Relaxed structures from a DFT study of interstitial Ru in ScAl7N8 (Cm)

They can include metastable forms and reference structures, such as a clean host or a free molecule. Learned potentials proposed many of the starting structures, and made any amorphous part.

A periodic cell (Al28N32RuSc4, charge +2), relaxed in r2SCAN:
65
Lattice="-5.0116 6.3218 5.4805 5.0116 6.3218 -5.4805 -5.0257 6.3218 -5.484" pbc="T T T"
Al 0.087 11.098 -8.202
N -0.644 9.481 -7.397
N -0.528 12.644 -7.333
Al -2.425 12.661 -7.328
Al -2.675 9.482 -7.068
N 1.912 6.453 -5.558
Al -4.904 15.803 -5.556
Al -0.033 6.364 -5.491
Sc 0.026 9.481 -5.484
N 2.098 9.481 -5.513
Sc -4.997 12.647 -5.498
N -2.926 12.638 -5.501
Al -0.033 12.598 -5.491
N -2.993 15.803 -5.502
Al -5.056 9.481 -5.423
N -3.117 9.481 -5.328
Al 2.556 7.945 -4.55
Al -2.433 14.209 -4.574
N -0.603 7.832 -4.5
Al -2.473 7.874 -4.501
N -5.609 7.964 -4.502
N -5.609 10.998 -4.503
Al -2.473 11.088 -4.501
N -0.603 11.13 -4.5
N -5.631 14.317 -4.526
N -5.631 17.289 -4.525
N -3.049 4.711 -2.772
Al 0.03 4.754 -2.753
Al 0.041 7.877 -2.754
Al 0.041 11.085 -2.754
N -3.05 14.252 -2.773
N 1.965 4.751 -2.746
Al -4.977 7.919 -2.747
N -3.071 7.903 -2.704
N 1.943 7.884 -2.749
Al -4.977 11.043 -2.747
N -3.071 11.06 -2.704
Al -4.925 14.186 -2.721
N -5.634 9.481 -1.969
Al -2.486 6.293 -1.889
N -0.602 6.309 -1.945
Al -7.51 9.481 -1.89
Al -2.406 9.481 -1.853
N -0.501 9.481 -1.852
N -5.54 12.64 -1.852
Al -2.487 12.67 -1.889
N -0.602 12.653 -1.945
Al -2.407 3.159 -1.85
N -0.477 3.159 -1.831
Al -7.437 12.623 -1.848
N -3.099 6.187 -0.078
Sc -5.029 9.481 -0.038
N -2.936 9.481 -0.009
Sc -10.009 12.637 -0.018
N -7.937 12.646 -0.021
Al -2.622 7.686 0.786
Al -2.624 11.276 0.786
Al -2.455 4.695 0.93
Al -7.445 11.076 0.907
N -5.554 7.796 0.959
N -5.553 11.166 0.959
Ru -1.762 9.481 1.831
N -3.069 4.756 2.731
Al -4.982 7.886 2.727
N -3.047 7.889 2.733

A periodic cell (Al28N32RuSc4, charge +4, atomic moments summing to 1.7 μB), relaxed in r2SCAN:
65
Lattice="-5.0116 6.3218 5.4805 5.0116 6.3218 -5.4805 -5.0257 6.3218 -5.484" pbc="T T T"
Al 0.199 11.18 -8.208
N -0.428 9.481 -7.524
N -0.526 12.63 -7.317
Al -2.428 12.665 -7.307
Al -3.379 9.481 -7.149
N -2.947 6.334 -5.488
Al -0.019 6.383 -5.486
N 1.927 6.437 -5.548
Sc 0.004 9.481 -5.494
N 2.108 9.481 -5.511
N -2.948 12.629 -5.488
Al -0.02 12.579 -5.487
Sc -5.011 12.654 -5.476
Al -4.903 15.803 -5.537
N -3.006 15.803 -5.487
N -3.146 9.481 -5.358
Al -5.105 9.481 -5.291
Al -2.42 14.204 -4.596
N -0.604 7.847 -4.495
N -5.627 7.938 -4.465
Al -2.485 7.899 -4.507
Al 2.538 7.936 -4.534
N -5.628 11.024 -4.465
Al -2.485 11.063 -4.507
N -0.604 11.115 -4.495
N -5.669 14.354 -4.447
N -5.668 17.252 -4.447
Ru -6.721 15.803 -3.417
N -2.962 4.726 -2.77
N 1.936 4.743 -2.762
Al -0.043 4.835 -2.789
N -2.962 14.236 -2.769
Al -4.977 7.919 -2.716
N -3.072 7.917 -2.683
Al 0.046 7.903 -2.746
N 1.942 7.881 -2.735
Al -4.977 11.043 -2.716
N -3.072 11.045 -2.683
Al 0.046 11.059 -2.746
Al -4.813 14.105 -2.727
Al -2.468 6.327 -1.869
N -0.594 6.345 -1.921
Al -7.512 9.481 -1.877
N -5.635 9.481 -1.95
Al -2.468 12.635 -1.869
N -0.594 12.617 -1.922
Al -2.381 3.16 -1.832
N -0.354 3.159 -1.813
Al -2.401 9.481 -1.825
N -0.507 9.481 -1.814
Al -7.439 12.618 -1.827
N -5.537 12.654 -1.837
N -3.085 6.204 -0.067
Sc -5.021 9.481 -0.033
Sc -10.023 12.63 0.004
N -2.897 9.481 0.121
Al -2.64 7.693 0.819
Al -2.64 11.269 0.819
Al -2.474 4.704 0.946
N -5.55 7.785 0.935
Al -7.432 11.08 0.884
N -5.55 11.177 0.935
N -3.07 4.76 2.745
Al -5.054 7.805 2.691
N -3.075 7.897 2.718

A periodic cell (Al28N32RuSc4), relaxed in r2SCAN:
65
Lattice="-5.0116 6.3218 5.4805 5.0116 6.3218 -5.4805 -5.0257 6.3218 -5.484" pbc="T T T"
Al 0.063 10.993 -8.152
N -0.615 9.438 -7.374
Al -2.62 15.735 -7.375
Al -2.495 9.483 -7.311
Al -2.455 12.628 -7.317
N -0.536 12.59 -7.305
Sc 0.033 9.417 -5.452
Al -4.974 9.525 -5.5
N -3.067 9.547 -5.486
N 2.121 9.453 -5.47
N -2.962 12.64 -5.492
N -3.022 15.749 -5.489
Al -4.957 15.753 -5.451
Al -0.87 6.419 -5.419
N 2.718 6.374 -5.415
Al 2.722 7.947 -4.502
N -5.381 8.039 -4.499
Al -2.691 8.003 -4.472
N -5.617 10.97 -4.51
Al -2.47 11.093 -4.544
N -0.59 11.111 -4.525
Al -2.456 14.172 -4.537
N -5.621 14.301 -4.495
N -0.802 7.912 -4.412
N -5.433 17.204 -4.434
Al 0.06 4.752 -2.77
N 1.883 7.83 -2.78
Al 0.031 11.046 -2.777
N -3.059 4.709 -2.675
N 1.972 4.741 -2.721
Al -4.984 7.844 -2.719
Al -0.007 7.852 -2.75
Al -5.107 10.906 -2.731
N -3.059 11.07 -2.704
Al -4.984 14.214 -2.73
N -3.06 14.238 -2.727
N -3.105 7.92 -2.63
N -5.826 9.312 -2.076
N -0.473 12.643 -2.03
N -0.503 3.155 -1.852
N -0.62 6.295 -1.94
Al -7.587 12.624 -1.93
N -5.657 12.643 -1.883
Al -2.405 3.144 -1.814
Al -2.493 6.309 -1.819
Al -2.414 9.483 -1.795
N -0.499 9.47 -1.807
Al -2.331 12.721 -1.85
Ru -4.097 11.454 -0.703
Sc -5.185 9.434 -0.146
Al -4.986 6.292 0.027
N -3.033 6.323 0.024
Sc -0.004 6.313 0.004
N -2.946 9.554 0.017
N -7.868 12.646 -0.007
Sc -0.115 12.615 -0.014
Al -2.459 4.72 0.924
Al -2.48 7.952 0.928
N -5.605 7.759 0.978
Al -7.592 10.991 0.98
N -5.674 11.133 0.999
Al -2.285 11.059 1.023
N -3.098 4.706 2.715
Al -4.942 7.913 2.692
N -3.059 7.919 2.732

A periodic cell (Al28N32RuSc4, atomic moments summing to 1.8 μB), relaxed in r2SCAN:
65
Lattice="-5.0116 6.3218 5.4805 5.0116 6.3218 -5.4805 -5.0257 6.3218 -5.484" pbc="T T T"
Al 0.051 10.99 -8.129
N -0.627 9.417 -7.374
Al -2.511 9.461 -7.321
Al -2.455 12.617 -7.339
N -0.549 12.598 -7.31
Al -2.547 15.761 -7.349
N -2.924 6.329 -5.474
Sc 0.04 9.36 -5.457
N 2.133 9.409 -5.478
Al -5.004 9.51 -5.502
N -3.103 9.541 -5.513
Sc -4.999 12.612 -5.484
N -2.931 12.635 -5.514
Al -4.968 15.727 -5.46
N -3.055 15.744 -5.507
N 2.729 6.281 -5.437
Al -1.015 6.451 -5.336
Al -2.437 11.069 -4.599
N -0.558 11.097 -4.563
Al -2.434 14.195 -4.589
Al 2.709 7.899 -4.52
N -5.407 8.026 -4.465
N -5.621 10.957 -4.515
N -5.586 14.261 -4.488
Al -2.777 8.034 -4.438
N -0.896 7.956 -4.353
N -5.403 17.185 -4.424
Al 0.028 4.756 -2.759
N 1.919 7.852 -2.781
Al -5.026 10.969 -2.762
N -3.025 11.041 -2.779
Al 0.043 11.019 -2.799
N -3.031 14.234 -2.775
N 1.956 4.725 -2.747
Al -5.002 7.881 -2.665
Al -0.004 7.873 -2.735
Al -4.973 14.186 -2.721
N -3.084 4.7 -2.639
N -3.135 7.918 -2.599
N -0.442 12.635 -2.059
N -5.705 9.423 -1.952
N -0.511 3.144 -1.855
N -0.614 6.308 -1.934
Al -7.64 12.616 -1.939
N -5.744 12.618 -1.908
Al -2.295 12.689 -1.95
Al -2.41 3.126 -1.826
Al -2.497 6.309 -1.814
Al -2.409 9.489 -1.8
N -0.502 9.475 -1.807
Ru -4.123 11.922 -0.654
Al -4.973 6.299 0.011
N -3.025 6.292 0.026
Sc -5.002 9.545 -0.032
N -2.865 9.474 0.027
Sc -0.124 12.598 -0.012
Al -2.461 4.69 0.92
N -5.573 7.812 0.929
Al -2.436 7.885 0.931
Al -7.674 10.96 1.003
Al -2.256 10.967 1.015
N -5.787 11.137 1.045
N -3.093 4.682 2.707
Al -4.942 7.917 2.671
N -3.069 7.912 2.714

A periodic cell (Al28N32RuSc4, charge -2), relaxed in r2SCAN:
65
Lattice="-5.0116 6.3218 5.4805 5.0116 6.3218 -5.4805 -5.0257 6.3218 -5.484" pbc="T T T"
Al 0.062 11.085 -8.273
Al -2.458 9.691 -7.567
N -0.587 9.521 -7.532
Al 2.478 9.45 -7.285
N -0.514 12.626 -7.304
Al -2.412 12.659 -7.31
Ru -3.135 8.178 -5.962
N -3.364 10.251 -5.944
Sc -4.912 6.466 -5.515
Sc -0.23 9.353 -5.502
N 1.906 9.458 -5.472
Sc -4.907 12.486 -5.459
N -2.865 12.78 -5.483
Al -4.974 15.804 -5.464
N -3.034 15.792 -5.45
Al -0.009 12.615 -5.44
Al -2.48 11.138 -4.611
N -5.566 14.25 -4.574
N -5.541 17.334 -4.559
Al 2.429 7.896 -4.526
N -0.6 11.095 -4.505
Al -2.436 14.257 -4.519
N -5.763 8.009 -4.426
N -5.738 10.928 -4.443
N -0.383 7.649 -4.349
Al -2.224 7.528 -4.112
N 1.972 4.909 -2.934
N -3.091 11.022 -2.786
Al -5.001 14.231 -2.792
N -3.07 4.714 -2.7
Al 0.069 4.722 -2.702
Al -4.996 7.914 -2.736
N 1.976 7.917 -2.656
Al -5.003 11.014 -2.746
Al 0.014 11.066 -2.73
N -3.111 14.223 -2.748
Al 0.125 7.845 -2.609
N -3.072 7.814 -2.491
N -0.652 12.616 -1.963
N -0.666 3.157 -1.873
N -0.618 6.275 -1.871
N -5.616 9.481 -1.891
Al -2.416 9.472 -1.851
N -5.516 12.633 -1.851
Al -2.518 12.637 -1.891
Al -7.498 9.501 -1.801
N -0.509 9.463 -1.834
Al -7.426 12.667 -1.836
Al -2.502 6.218 -1.698
N -3.049 12.639 -0.075
Al -0.071 3.158 -0.009
Sc -4.923 9.426 0.026
N -2.861 9.507 -0.044
Al -4.973 12.547 0.02
N -3.083 6.265 0.075
N -7.781 12.469 0.096
Al -2.384 11.116 0.816
Al -2.416 7.893 0.859
Al -2.562 4.678 0.98
N -5.583 7.793 1.007
Al -7.422 10.965 0.993
N -5.546 11.057 1.009
N -3.068 7.988 2.581
N -3.099 4.763 2.807
Al -4.966 7.893 2.791

A periodic cell (Al28N32RuSc4, charge -4), relaxed in r2SCAN:
65
Lattice="-5.0116 6.3218 5.4805 5.0116 6.3218 -5.4805 -5.0257 6.3218 -5.484" pbc="T T T"
Al -0.416 10.815 -8.339
N -0.544 12.56 -7.401
N -1.207 9.486 -7.271
Al -2.478 12.61 -7.345
Al -3.045 9.485 -7.245
Sc 0.134 9.48 -5.74
Al 0.012 6.484 -5.568
N 1.882 6.479 -5.567
Al 0.012 12.477 -5.569
N -2.755 6.375 -5.492
N -2.746 12.588 -5.495
N 2.269 9.484 -5.416
Al -5.003 9.485 -5.315
N -3.139 9.483 -5.287
Sc -4.875 12.948 -5.296
Sc -4.88 18.668 -5.299
Al 2.631 7.876 -4.557
Al -2.173 14.105 -4.604
N -5.533 7.86 -4.53
Al -2.403 7.942 -4.536
N -0.52 7.941 -4.501
Al -2.4 11.023 -4.538
N -0.518 11.021 -4.501
N -5.531 11.11 -4.53
Ru -3.572 15.8 -3.668
Al -5.433 14.471 -2.856
Al -4.913 7.83 -2.785
Al -4.915 11.138 -2.784
N -2.195 4.789 -2.706
N 1.726 4.835 -2.67
N -3.015 7.871 -2.723
N 2.004 7.91 -2.746
Al 0.097 7.975 -2.716
Al 0.097 10.989 -2.717
N -3.017 11.096 -2.725
N -2.188 14.177 -2.707
Al -0.176 4.873 -2.641
N -5.5 9.483 -2.16
Al -7.369 9.481 -1.929
Al -7.495 12.674 -1.861
N -5.562 12.727 -1.916
Al -2.341 6.363 -1.775
N -0.467 6.526 -1.76
Al -2.48 9.484 -1.826
N -0.551 9.483 -1.762
N -0.466 12.44 -1.761
Al -2.342 12.602 -1.778
Al -2.171 3.162 -1.712
N -0.243 3.163 -1.686
N -3.131 6.164 -0.087
N -7.309 9.481 -0.087
Sc -5.176 9.485 -0.123
N -3.133 9.485 -0.1
Al -0.51 9.484 0.269
Al -2.38 4.771 0.924
N -5.255 7.692 0.895
Al -3.023 7.837 0.923
Al -3.018 11.127 0.923
Al -7.193 11.178 0.878
N -5.266 11.274 0.9
N -1.206 7.897 0.97
N -1.203 11.072 0.97
N -3.009 4.731 2.735
Al -5.189 7.773 2.838
N -3.285 7.811 2.815

A periodic cell (Al28N32RuSc4, charge -3, atomic moments summing to 0.5 μB), relaxed in r2SCAN:
65
Lattice="-5.0116 6.3218 5.4805 5.0116 6.3218 -5.4805 -5.0257 6.3218 -5.484" pbc="T T T"
Al 0.06 11.08 -8.285
Al -2.463 9.608 -7.555
N -0.573 9.516 -7.546
Al 2.439 9.444 -7.306
Al -2.382 12.642 -7.312
N -0.494 12.63 -7.327
N -3.616 10.392 -5.967
Ru -3.237 8.346 -5.804
Sc -4.954 6.454 -5.537
Sc -0.265 9.331 -5.502
N 1.927 9.454 -5.472
Sc -4.815 12.382 -5.466
N -2.772 12.762 -5.482
Al -4.95 15.782 -5.471
Al -0.035 12.627 -5.447
N -3.01 15.818 -5.441
N -2.792 6.259 -5.343
Al -2.478 11.002 -4.63
N -5.522 14.209 -4.613
N -5.522 17.31 -4.575
Al 2.402 7.888 -4.517
N -0.568 11.1 -4.52
Al -2.411 14.255 -4.521
N -5.779 7.986 -4.425
N -5.819 10.95 -4.401
N -0.281 7.615 -4.329
Al -2.116 7.611 -4.093
N 2.009 4.869 -2.936
Al -4.975 7.916 -2.751
N -3.123 11.029 -2.792
Al -5.012 14.22 -2.814
N -3.127 14.211 -2.761
N -3.076 4.717 -2.714
Al 0.097 4.698 -2.662
Al -5.039 11.026 -2.732
Al 0.013 11.062 -2.738
Al 0.155 7.823 -2.576
N 2 7.914 -2.633
N -3.052 7.807 -2.501
N -0.674 12.598 -1.983
N -0.724 3.14 -1.914
N -0.603 6.259 -1.852
N -5.605 9.472 -1.881
Al -2.409 9.475 -1.889
Al -2.526 12.626 -1.914
Al -7.486 9.517 -1.793
N -0.494 9.452 -1.841
N -5.532 12.652 -1.82
Al -7.457 12.785 -1.79
Al -2.492 6.208 -1.71
N -2.843 9.494 -0.075
N -3.021 12.616 -0.081
Al -0.252 3.191 -0.019
N -3.106 6.266 0.044
Sc -4.907 9.43 0.041
Al -4.935 12.532 0.026
Al -2.375 7.867 0.797
Al -2.361 11.084 0.809
Al -2.622 4.705 0.998
N -5.559 7.809 1.026
Al -7.419 11.025 0.987
N -5.538 11.064 1.022
N -3.027 7.957 2.506
Al -4.924 7.884 2.828
N -3.11 4.795 2.85

A periodic cell (Al28N32RuSc4, charge -1, atomic moments summing to 0.9 μB), relaxed in r2SCAN:
65
Lattice="-5.0116 6.3218 5.4805 5.0116 6.3218 -5.4805 -5.0257 6.3218 -5.484" pbc="T T T"
Al 0.031 10.982 -8.141
N -0.628 9.406 -7.371
Al -2.456 12.605 -7.352
Al -2.518 9.441 -7.335
N -0.558 12.594 -7.321
Al -2.532 15.777 -7.331
N -3.134 9.541 -5.556
N -2.962 6.338 -5.477
Sc 0.072 9.295 -5.46
N 2.179 9.427 -5.48
Sc -4.976 12.596 -5.479
N -2.907 12.625 -5.522
Al -4.997 15.711 -5.457
N -3.086 15.738 -5.512
N 2.779 6.318 -5.433
Al -1.082 6.519 -5.273
Al -2.404 11.028 -4.642
N -0.522 11.075 -4.605
Al -2.414 14.204 -4.612
Al 2.732 7.921 -4.514
N -5.361 8.04 -4.454
N -5.597 10.975 -4.457
N -5.573 14.231 -4.474
Al -2.889 8.056 -4.429
N -5.432 17.182 -4.437
N -1.008 8.038 -4.295
N -2.978 10.956 -2.852
N 1.958 4.705 -2.752
Al 0.027 4.762 -2.793
N 1.936 7.865 -2.778
Al 0.033 11.009 -2.818
N -3.028 14.222 -2.804
N -3.101 4.685 -2.65
Al -0.006 7.872 -2.741
Al -4.948 11.032 -2.661
Al -4.967 14.161 -2.701
Al -5.015 7.897 -2.635
N -3.162 7.883 -2.578
N -0.496 12.619 -2.089
Al -2.377 12.607 -2
N -0.517 3.147 -1.873
N -0.608 6.301 -1.937
N -5.682 9.456 -1.916
Al -7.619 12.604 -1.935
N -5.742 12.621 -1.866
Al -2.41 3.11 -1.843
Al -2.499 6.288 -1.819
Al -2.386 9.447 -1.831
N -0.486 9.466 -1.811
Ru -4.093 12.181 -0.381
Al 0.001 3.218 -0.019
Al -4.964 6.301 -0.004
N -3.015 6.267 0.02
N -2.793 9.397 -0.003
Sc -4.901 9.633 -0.031
Sc -0.14 12.595 -0.038
Al -2.438 4.695 0.938
N -5.548 7.847 0.89
Al -2.422 7.845 0.926
Al -2.314 10.946 0.966
Al -7.7 10.952 0.985
N -5.833 11.153 1.023
N -3.101 4.682 2.713
Al -4.962 7.901 2.654
N -3.08 7.888 2.705

A periodic cell (Al28N32RuSc4, charge +1, atomic moments summing to 0.9 μB), relaxed in r2SCAN:
65
Lattice="-5.0116 6.3218 5.4805 5.0116 6.3218 -5.4805 -5.0257 6.3218 -5.484" pbc="T T T"
Al 0.061 11.012 -8.156
N -0.623 9.452 -7.386
Al -2.561 15.765 -7.363
Al -2.501 9.486 -7.311
Al -2.448 12.632 -7.313
N -0.532 12.62 -7.301
N -2.849 6.325 -5.483
Sc 0.027 9.428 -5.467
Al -4.987 9.507 -5.509
N -3.073 9.531 -5.48
N 2.103 9.453 -5.482
N -2.972 12.63 -5.494
Al 0.026 12.595 -5.454
N -3 15.745 -5.483
Al -4.946 15.761 -5.455
N 2.605 6.344 -5.437
Al -0.866 6.414 -5.416
N -5.635 10.976 -4.567
Al -2.468 11.087 -4.555
Al 2.673 7.935 -4.516
N -5.454 8.042 -4.482
Al -2.645 8.005 -4.47
N -0.592 11.104 -4.512
Al -2.484 14.151 -4.525
N -5.619 14.31 -4.499
N -0.757 7.899 -4.42
N -5.442 17.218 -4.442
Al 0.062 4.752 -2.76
N 1.923 7.859 -2.759
Al -5.087 10.974 -2.841
Al 0.044 11.037 -2.767
N -3.057 4.709 -2.683
N 1.97 4.746 -2.722
Al -4.984 7.889 -2.71
Al 0.019 7.866 -2.744
N -3.076 11.072 -2.703
Al -4.985 14.231 -2.736
N -3.07 14.227 -2.72
N -3.101 7.926 -2.649
N -0.62 6.302 -1.963
N -5.72 9.429 -2
N -0.474 12.626 -1.999
N -0.505 3.147 -1.861
Al -7.58 12.623 -1.927
N -5.626 12.634 -1.876
Al -2.332 12.713 -1.858
Al -2.412 3.14 -1.819
Al -2.496 6.315 -1.833
Al -2.409 9.473 -1.801
N -0.502 9.469 -1.803
Ru -4.132 11.386 -0.724
N -3.037 6.331 0.014
Sc -0.012 6.328 -0.027
Sc -5.189 9.348 -0.022
N -2.976 9.555 0.022
Sc -0.105 12.625 0.004
Al -2.477 4.722 0.903
Al -2.473 7.942 0.932
N -5.631 7.706 1.016
Al -7.589 10.99 0.981
Al -2.289 11.049 1.027
N -5.647 11.12 0.982
N -3.079 4.71 2.712
Al -4.941 7.891 2.72
N -3.056 7.913 2.734

A periodic cell (Al28N32RuSc4, charge +3, atomic moments summing to 0.9 μB), relaxed in r2SCAN:
65
Lattice="-5.0116 6.3218 5.4805 5.0116 6.3218 -5.4805 -5.0257 6.3218 -5.484" pbc="T T T"
Al 0.174 11.139 -8.203
N -0.413 9.481 -7.519
N -0.52 12.636 -7.333
Al -2.424 12.661 -7.322
Al -3.325 9.481 -7.174
N 1.931 6.425 -5.552
Al -0.016 6.375 -5.501
Sc 0.012 9.481 -5.529
N 2.12 9.481 -5.524
N -2.94 12.632 -5.501
Al -0.016 12.587 -5.501
Sc -5.003 12.656 -5.487
Al -4.904 15.803 -5.545
N -3.002 15.803 -5.501
N -3.141 9.481 -5.372
Al -5.097 9.481 -5.321
Al -2.424 14.204 -4.598
N -0.598 7.843 -4.513
N -5.623 7.943 -4.481
Al -2.476 7.896 -4.526
Al 2.542 7.934 -4.549
N -5.623 11.019 -4.481
Al -2.476 11.066 -4.527
N -0.598 11.119 -4.513
N -5.639 14.34 -4.475
N -5.639 17.266 -4.475
Ru -6.754 15.803 -3.497
N -2.965 4.73 -2.777
Al -0.028 4.838 -2.798
N 1.924 4.77 -2.762
Al 0.048 7.904 -2.764
Al 0.048 11.059 -2.764
N -2.965 14.232 -2.776
Al -4.973 7.915 -2.733
N -3.067 7.915 -2.706
N 1.946 7.885 -2.749
Al -4.973 11.047 -2.733
N -3.067 11.047 -2.706
Al -4.837 14.145 -2.723
N -5.628 9.481 -1.966
Al -2.384 3.159 -1.851
Al -2.47 6.325 -1.88
N -0.596 6.35 -1.935
Al -7.506 9.482 -1.888
N -5.531 12.648 -1.853
Al -2.47 12.638 -1.88
N -0.595 12.613 -1.935
N -0.344 3.159 -1.829
Al -2.401 9.481 -1.844
N -0.503 9.481 -1.833
Al -7.435 12.623 -1.841
N -3.081 6.216 -0.071
Sc -5.016 9.482 -0.044
Sc -10.015 12.628 -0.006
N -7.952 12.652 -0.02
N -2.904 9.481 0.065
Al -2.613 7.709 0.818
Al -2.613 11.254 0.818
Al -2.469 4.707 0.931
N -5.555 7.788 0.925
Al -7.436 11.08 0.882
N -5.556 11.175 0.926
N -3.066 4.756 2.731
Al -5.04 7.803 2.682
N -3.088 7.87 2.719

A periodic cell (Al28N32RuSc4, charge +1, atomic moments summing to 0.9 μB), relaxed in r2SCAN:
65
Lattice="-5.0116 6.3218 5.4805 5.0116 6.3218 -5.4805 -5.0257 6.3218 -5.484" pbc="T T T"
Al 0.061 11.032 -8.224
N -0.591 9.455 -7.498
Al -2.449 9.486 -7.413
Al -2.415 12.619 -7.3
N -0.491 12.612 -7.291
Al -2.631 15.821 -7.211
Al -4.759 9.503 -5.581
Sc -0.218 9.503 -5.515
N 1.936 9.457 -5.501
N -2.799 9.551 -5.536
N -2.937 12.639 -5.474
Sc -5.011 12.577 -5.443
Al -5.004 15.794 -5.415
N -3.066 15.792 -5.403
Al 1.694 7.718 -4.61
N -0.269 7.741 -4.496
Al -2.81 7.898 -4.527
N -4.772 8.019 -4.499
N -5.628 10.846 -4.528
Al -2.402 11.118 -4.527
N -0.537 11.196 -4.457
Al -2.461 14.201 -4.523
N -5.597 14.274 -4.511
N -5.603 17.296 -4.484
Al -4.959 14.21 -2.758
N -3.052 4.709 -2.699
Al 0.056 4.731 -2.745
N 1.957 4.754 -2.745
Al -4.952 11.019 -2.749
N -3.063 11.009 -2.748
Al 0.021 11.103 -2.698
N -3.066 14.209 -2.722
Al -4.789 7.821 -2.65
N -2.891 7.883 -2.618
Al -0.04 7.868 -2.647
N 1.905 7.85 -2.642
N -5.644 9.408 -1.973
N -0.577 6.266 -1.892
N -5.555 12.598 -1.891
Al -2.517 12.617 -1.853
N -0.646 12.659 -1.928
Al -2.429 3.125 -1.806
N -0.496 3.144 -1.823
Al -2.443 6.263 -1.799
Al -2.385 9.486 -1.786
N -0.489 9.501 -1.79
Al -7.459 12.65 -1.837
N -3.14 12.478 -0.073
Al -4.973 6.333 0.033
N -3.032 6.332 0.022
Sc -4.998 9.449 -0.023
N -2.926 9.456 0.014
Al -5.131 12.513 -0.042
Sc -10.035 12.642 -0.004
N -7.871 12.602 -0.008
Al -2.612 4.77 0.934
Al -2.449 7.902 0.946
Al -2.457 11.025 0.932
N -5.592 7.814 0.984
Al -7.482 11.047 0.978
N -5.62 11.073 1
Ru -1.631 2.733 1.628
Al -4.976 7.875 2.743
N -3.109 4.786 2.804
N -3.066 7.886 2.752

A periodic cell (Al28N32RuSc4, atomic moments summing to 1.8 μB), relaxed in r2SCAN:
65
Lattice="-5.0116 6.3218 5.4805 5.0116 6.3218 -5.4805 -5.0257 6.3218 -5.484" pbc="T T T"
Al 0.038 11.072 -8.299
Al -2.289 9.428 -7.58
N -0.463 9.45 -7.564
Al 2.413 9.46 -7.393
Al -2.439 12.597 -7.293
N -0.539 12.584 -7.281
Al -2.536 15.774 -7.272
Ru -4.188 9.586 -6.247
N -2.905 6.338 -5.472
Sc -5 6.5 -5.466
N -2.369 9.463 -5.463
Sc -0.15 9.461 -5.511
Sc -4.998 12.399 -5.482
N -2.898 12.59 -5.464
Al -4.99 15.773 -5.471
N 2.081 9.448 -5.446
N -3.05 15.782 -5.441
N -5.561 14.214 -4.591
Al -2.483 14.184 -4.552
N -5.564 17.332 -4.59
Al -2.335 7.834 -4.511
Al -2.33 11.095 -4.5
N -0.423 7.741 -4.434
Al 2.214 7.726 -4.42
N -0.423 11.177 -4.427
N -5.957 11.065 -4.262
N -5.972 7.807 -4.249
N -3.104 4.741 -2.764
N 1.998 4.749 -2.826
Al 0.022 4.795 -2.78
N -3.112 7.888 -2.768
N -3.105 11.031 -2.758
Al -4.967 14.154 -2.823
N -3.098 14.175 -2.76
Al -5.037 7.871 -2.675
Al -5.033 11.032 -2.681
N 1.846 7.849 -2.579
Al -0.014 7.863 -2.624
Al -0.009 11.064 -2.621
N -0.711 3.15 -2.001
Al -2.541 6.292 -1.855
N -0.673 6.289 -1.91
N -5.649 9.452 -1.888
Al -2.481 9.457 -1.853
N -0.657 12.65 -1.898
N -0.589 9.463 -1.813
Al -7.448 12.628 -1.821
N -5.549 12.641 -1.81
Al -2.531 12.627 -1.85
Al -5.011 6.333 0.014
N -3.109 6.337 -0.044
N -2.93 9.449 -0.025
Sc -5.005 9.459 0.038
Al -5.014 12.583 0.001
N -3.113 12.559 -0.041
Al -1.04 3.105 0.439
Al -2.413 7.854 0.844
Al -2.417 11.04 0.849
Al -7.504 11.06 0.923
N -5.62 7.791 0.982
N -5.631 11.134 0.969
Al -2.78 4.846 1.056
N -3.006 7.815 2.643
Al -4.967 7.835 2.721
N -3.161 4.733 2.898

A periodic cell (Al28N32RuSc4), relaxed in r2SCAN:
65
Lattice="-5.0116 6.3218 5.4805 5.0116 6.3218 -5.4805 -5.0257 6.3218 -5.484" pbc="T T T"
Al 0.037 11.06 -8.295
Al -2.313 9.419 -7.569
N -0.477 9.443 -7.564
Al 2.421 9.444 -7.382
Al -2.436 12.597 -7.293
N -0.536 12.579 -7.281
Al -2.537 15.774 -7.275
Ru -4.17 9.753 -6.254
N -2.913 6.346 -5.467
Sc -5.004 6.481 -5.464
N -2.386 9.459 -5.46
Sc -0.157 9.454 -5.512
Sc -5.015 12.42 -5.488
N -2.906 12.583 -5.461
Al -4.992 15.772 -5.474
N 2.089 9.439 -5.442
N -3.051 15.779 -5.442
N -5.568 14.22 -4.589
Al -2.484 14.181 -4.552
N -5.559 17.327 -4.59
Al -2.344 7.843 -4.499
Al -2.335 11.097 -4.476
N -0.43 7.737 -4.44
Al 2.224 7.728 -4.417
N -0.439 11.172 -4.428
N -5.963 7.795 -4.258
N -5.941 11.054 -4.276
N -3.098 4.727 -2.758
Al 0.033 4.798 -2.794
N 2.009 4.76 -2.837
N -3.115 7.885 -2.759
Al -4.972 14.153 -2.824
N -3.101 14.172 -2.76
Al -5.038 7.869 -2.678
Al -5.033 11.025 -2.686
N -3.104 11.031 -2.744
N 1.846 7.848 -2.578
Al -0.013 7.864 -2.634
Al -0.007 11.069 -2.625
N -0.698 3.147 -1.976
Al -2.545 6.289 -1.852
N -0.679 6.292 -1.924
N -5.653 9.449 -1.89
N -0.655 12.66 -1.902
Al -2.48 9.454 -1.849
N -0.586 9.464 -1.817
Al -7.453 12.625 -1.817
N -5.554 12.637 -1.815
Al -2.532 12.627 -1.843
Al -5.01 6.326 0.015
N -3.107 6.327 -0.035
N -2.932 9.447 -0.024
Sc -5.005 9.456 0.033
Al -5.014 12.583 -0.004
N -3.114 12.561 -0.038
Al -1.004 3.084 0.415
Al -2.413 11.038 0.846
Al -2.419 7.854 0.85
Al -7.504 11.06 0.923
N -5.62 7.786 0.981
N -5.632 11.132 0.962
Al -2.757 4.83 1.054
N -3.013 7.81 2.649
Al -4.961 7.846 2.718
N -3.159 4.733 2.893
